Relaxed structures from a DFT study of AlMe3 adsorbed on bare amorphous HfO2

They can include metastable forms and reference structures, such as a clean host or a free molecule. Learned potentials proposed many of the starting structures, and made any amorphous part.

A slab (AlC3H15Hf28O59), relaxed in r2SCAN+rVV10 with the first 49 atoms held:
106
Lattice="11.0452 0 0 -0.3012 10.8186 0 0 0 32" pbc="T T F"
H 3.936 6.808 5
O 4.146 7.473 5.655
H 0.503 1.544 6.021
H 2.618 3.776 6.006
O 1.034 0.885 6.479
O 1.971 3.436 6.627
H 6.892 8.544 6.691
O 1.544 9.102 6.869
O 9.528 8.735 7.066
Hf 3.057 7.979 7.209
H 4.377 10.627 7.22
O 2.018 6.307 7.3
O 4.565 9.685 7.311
O 6.901 8.257 7.61
Hf -0.088 9.996 7.559
O 10.165 4.413 7.75
Hf 2.333 1.742 7.914
O 4.261 1.958 7.916
Hf 1.026 4.792 7.981
H 6.879 6.044 7.958
O 9.872 0.572 8.287
O 6.962 5.309 8.578
O 7.571 2.533 8.751
Hf 8.725 8.243 8.782
O 1.72 0.124 8.932
Hf 5.617 9.168 9.042
O 1.548 3.061 9.13
Hf 8.717 4.309 9.109
O 3.958 7.954 9.117
Hf 5.618 2.347 9.356
O 9.403 6.454 9.389
O 10.53 9.066 9.431
O 5.564 0.263 9.567
Hf 8.797 1.012 9.78
O 7.66 9.826 9.836
O 0.983 5.385 9.872
O 5.046 4.194 9.951
O 6.887 7.56 9.973
O 9.74 2.813 10.215
Hf 6.206 5.764 10.69
O 1.466 8.172 10.661
Hf 0.733 10.249 10.7
Hf -0.152 6.857 10.828
Hf 0.517 3.438 10.92
O 7.726 4.499 10.956
O 4.279 2.079 11.061
O 6.846 1.814 11.203
Hf 3.387 7.977 11.179
O 5.192 9.052 11.168
O 9.953 0.2 11.289
O 4.165 6.135 11.34
O 1.013 1.502 11.387
Hf 5.151 0.302 11.645
O 10.306 5.05 11.602
O 2.806 10.172 11.556
Hf 3.977 3.962 11.727
O 9.424 8.092 11.794
Hf 7.392 8.713 11.759
O 2.007 4.175 12.171
O 6.782 6.878 12.433
Hf 7.422 3.118 12.643
O 6.656 10.446 12.592
O 5.726 4.406 12.659
O 0.455 9.928 12.729
Hf 10.762 1.052 13.031
O 0.446 6.846 12.956
O -0.058 3.133 13.195
O 3.026 8.101 13.258
O 8.766 1.685 13.387
O 4.392 0.302 13.506
O 3.754 2.928 13.518
Hf 10.321 5.153 13.589
O 8.354 4.713 13.662
Hf 10.219 8.559 13.772
Hf 2.274 10.105 13.776
O 8.002 8.718 13.877
Hf 1.902 3.317 14.037
O 1.575 1.243 14.148
O 6.259 2.367 14.169
Hf 7.471 6.53 14.279
Hf 7.687 10.805 14.257
H 5.513 8.788 14.417
O 9.705 10.482 14.441
O 3.401 5.271 14.52
Hf 2.02 6.813 14.451
O 9.485 6.782 14.644
Hf 5.048 4.076 14.793
O 0.878 4.975 14.836
H 5.064 7.104 14.82
O 0.968 8.598 14.833
C 5.368 8.069 15.219
Hf 4.989 1.008 15.285
O 6.404 5.369 15.422
O 6.699 0.135 15.716
O 3.28 10.248 15.657
H 6.244 8.012 15.882
O 4.437 2.717 16.114
Al 3.919 8.756 16.441
H 1.685 6.499 16.624
C 2.508 7.221 16.8
H 3.206 6.622 17.397
H 1.998 7.92 17.475
C 4.501 9.153 18.266
H 5.299 9.903 18.267
H 4.906 8.273 18.777
H 3.696 9.543 18.896

A slab (AlC3H15Hf28O59), relaxed in r2SCAN+rVV10 with the first 49 atoms held:
106
Lattice="11.0452 0 0 -0.3012 10.8186 0 0 0 32" pbc="T T F"
H 3.936 6.808 5
O 4.146 7.473 5.655
H 0.503 1.544 6.021
H 2.618 3.776 6.006
O 1.034 0.885 6.479
O 1.971 3.436 6.627
H 6.892 8.544 6.691
O 1.544 9.102 6.869
O 9.528 8.735 7.066
Hf 3.057 7.979 7.209
H 4.377 10.627 7.22
O 2.018 6.307 7.3
O 4.565 9.685 7.311
O 6.901 8.257 7.61
Hf -0.088 9.996 7.559
O 10.165 4.413 7.75
Hf 2.333 1.742 7.914
O 4.261 1.958 7.916
Hf 1.026 4.792 7.981
H 6.879 6.044 7.958
O 9.872 0.572 8.287
O 6.962 5.309 8.578
O 7.571 2.533 8.751
Hf 8.725 8.243 8.782
O 1.72 0.124 8.932
Hf 5.617 9.168 9.042
O 1.548 3.061 9.13
Hf 8.717 4.309 9.109
O 3.958 7.954 9.117
Hf 5.618 2.347 9.356
O 9.403 6.454 9.389
O 10.53 9.066 9.431
O 5.564 0.263 9.567
Hf 8.797 1.012 9.78
O 7.66 9.826 9.836
O 0.983 5.385 9.872
O 5.046 4.194 9.951
O 6.887 7.56 9.973
O 9.74 2.813 10.215
Hf 6.206 5.764 10.69
O 1.466 8.172 10.661
Hf 0.733 10.249 10.7
Hf -0.152 6.857 10.828
Hf 0.517 3.438 10.92
O 7.726 4.499 10.956
O 4.279 2.079 11.061
O 6.846 1.814 11.203
Hf 3.387 7.977 11.179
O 5.192 9.052 11.168
O 9.957 0.19 11.282
O 4.154 6.134 11.329
O 1.001 1.5 11.375
O 10.305 5.055 11.607
O 2.82 10.194 11.559
Hf 5.138 0.298 11.656
Hf 3.983 3.962 11.728
Hf 7.384 8.715 11.749
O 9.422 8.083 11.836
O 2.01 4.157 12.166
O 6.757 6.889 12.416
Hf 7.422 3.1 12.648
O 5.738 4.422 12.639
O 6.679 10.445 12.565
O 0.468 9.926 12.735
O 0.497 6.827 12.94
Hf 10.758 1.05 13.025
O -0.059 3.135 13.195
O 3.055 8.108 13.256
O 8.762 1.671 13.393
O 3.779 2.93 13.528
O 4.462 0.281 13.552
Hf 10.355 5.14 13.595
O 8.37 4.699 13.694
Hf 10.246 8.558 13.795
Hf 2.292 10.148 13.787
O 7.923 8.664 13.931
Hf 1.921 3.324 14.039
O 1.562 1.263 14.102
O 6.279 2.445 14.205
Hf 7.543 6.515 14.207
Hf 7.671 10.777 14.252
O 3.373 5.255 14.441
Hf 2.033 6.808 14.412
O 9.692 10.449 14.425
O 9.551 6.777 14.64
Hf 5.061 4.143 14.771
O 0.893 4.98 14.849
O 0.992 8.577 14.84
O 6.228 5.699 15.338
Hf 4.967 1.035 15.375
O 6.689 0.128 15.682
H 3.614 7.835 15.71
O 3.071 10.529 15.655
O 4.471 2.819 16.119
H 2.027 7.478 16.644
C 3.1 7.724 16.68
H 3.635 6.966 17.251
Al 2.96 9.699 17.28
H 0.399 9.797 17.471
H 5.057 0.751 17.985
H 5.519 9.986 18.003
C 1.23 10.057 18.136
C 4.567 10.494 18.167
H 1.413 0.296 18.395
H 1.081 9.494 19.063
H 4.373 10.477 19.246

A slab (AlC3H15Hf28O59), relaxed in r2SCAN+rVV10 with the first 49 atoms held:
106
Lattice="11.0452 0 0 -0.3012 10.8186 0 0 0 32" pbc="T T F"
H 3.936 6.808 5
O 4.146 7.473 5.655
H 0.503 1.544 6.021
H 2.618 3.776 6.006
O 1.034 0.885 6.479
O 1.971 3.436 6.627
H 6.892 8.544 6.691
O 1.544 9.102 6.869
O 9.528 8.735 7.066
Hf 3.057 7.979 7.209
H 4.377 10.627 7.22
O 2.018 6.307 7.3
O 4.565 9.685 7.311
O 6.901 8.257 7.61
Hf -0.088 9.996 7.559
O 10.165 4.413 7.75
Hf 2.333 1.742 7.914
O 4.261 1.958 7.916
Hf 1.026 4.792 7.981
H 6.879 6.044 7.958
O 9.872 0.572 8.287
O 6.962 5.309 8.578
O 7.571 2.533 8.751
Hf 8.725 8.243 8.782
O 1.72 0.124 8.932
Hf 5.617 9.168 9.042
O 1.548 3.061 9.13
Hf 8.717 4.309 9.109
O 3.958 7.954 9.117
Hf 5.618 2.347 9.356
O 9.403 6.454 9.389
O 10.53 9.066 9.431
O 5.564 0.263 9.567
Hf 8.797 1.012 9.78
O 7.66 9.826 9.836
O 0.983 5.385 9.872
O 5.046 4.194 9.951
O 6.887 7.56 9.973
O 9.74 2.813 10.215
Hf 6.206 5.764 10.69
O 1.466 8.172 10.661
Hf 0.733 10.249 10.7
Hf -0.152 6.857 10.828
Hf 0.517 3.438 10.92
O 7.726 4.499 10.956
O 4.279 2.079 11.061
O 6.846 1.814 11.203
Hf 3.387 7.977 11.179
O 5.192 9.052 11.168
O 9.959 0.2 11.286
O 4.164 6.135 11.335
O 1.018 1.503 11.388
Hf 5.154 0.305 11.646
O 10.306 5.05 11.599
O 2.806 10.166 11.559
Hf 3.97 3.963 11.718
O 9.42 8.089 11.8
Hf 7.385 8.711 11.766
O 2.001 4.183 12.171
O 6.765 6.881 12.456
Hf 7.421 3.122 12.64
O 5.72 4.4 12.648
O 6.656 10.449 12.588
O 0.457 9.926 12.729
Hf 10.767 1.052 13.029
O 0.449 6.847 12.956
O -0.057 3.133 13.192
O 3.045 8.096 13.266
O 8.773 1.692 13.378
O 4.388 0.306 13.503
O 3.743 2.928 13.502
Hf 10.323 5.154 13.586
O 8.36 4.72 13.652
Hf 10.219 8.559 13.773
Hf 2.281 10.096 13.773
O 7.985 8.722 13.882
Hf 1.897 3.313 14.036
O 6.252 2.35 14.149
Hf 7.991 0 14.247
O 1.574 1.24 14.151
Hf 7.473 6.532 14.302
O 9.703 10.482 14.435
O 3.403 5.274 14.526
Hf 2.025 6.808 14.454
O 9.486 6.785 14.648
H 5.289 7.825 14.563
Hf 5.038 4.062 14.776
O 0.878 4.973 14.837
O 0.97 8.598 14.829
Hf 4.997 0.996 15.283
O 6.434 5.297 15.395
C 5.5 7.997 15.628
O 3.307 10.219 15.645
O 6.726 0.167 15.724
H 6.279 8.736 15.799
O 4.424 2.7 16.098
H 5.679 7.076 16.174
Al 3.881 8.766 16.537
H 1.694 6.444 16.613
C 2.471 7.209 16.813
H 3.163 6.64 17.446
H 1.904 7.892 17.459
C 4.26 9.263 18.393
H 5.039 10.034 18.44
H 3.384 9.669 18.91
H 4.625 8.425 18.995
